Relaxed surfaces of ScTlZr2S2C2 (R-3m)

Miller indices refer to the conventional cell with roughly a = 3.5 Å, c = 39.7 Å. A slab's termination, or an adsorbate's site, needn't be the most stable one. Unless it was free, the lattice is the bulk crystal's, which may come from another functional.

A (0001) slab (4 C, 4 S, 2 Sc, 2 Tl and 4 Zr atoms), relaxed in r2SCAN:
16
Lattice="3.4709 0 0 0 6.0118 0 0 0 28.3085" pbc="T T F"
Tl 0 5.951 7.899
S 1.735 1.025 9.885
S 0 3.981 9.902
Zr 0 2.011 11.589
Zr 1.735 5.006 11.558
C 0 0.005 12.735
C 1.735 3.001 12.739
Sc 1.735 1.002 14.154
Sc 0 4.008 14.154
C 0 1.999 15.574
C 1.735 5.015 15.57
Zr 0 6.004 16.719
Zr 1.735 3.009 16.75
S 1.735 0.979 18.424
S 0 4.034 18.407
Tl 0 2.065 20.41

A (0001) slab (2 C, 2 S, 1 Sc, 1 Tl and 2 Zr atoms), relaxed in r2SCAN with the first 3 atoms held:
8
Lattice="3.4709 0 0 -1.7355 3.0059 0 0 0 25.91" pbc="T T F"
Zr 0 2.004 11.574
C 0 0 12.738
Sc 1.735 1.002 14.154
Tl 0 0 7.63
S 1.735 1.002 9.844
C 0 2.004 15.491
Zr 0 0 16.78
S 1.735 1.002 18.346
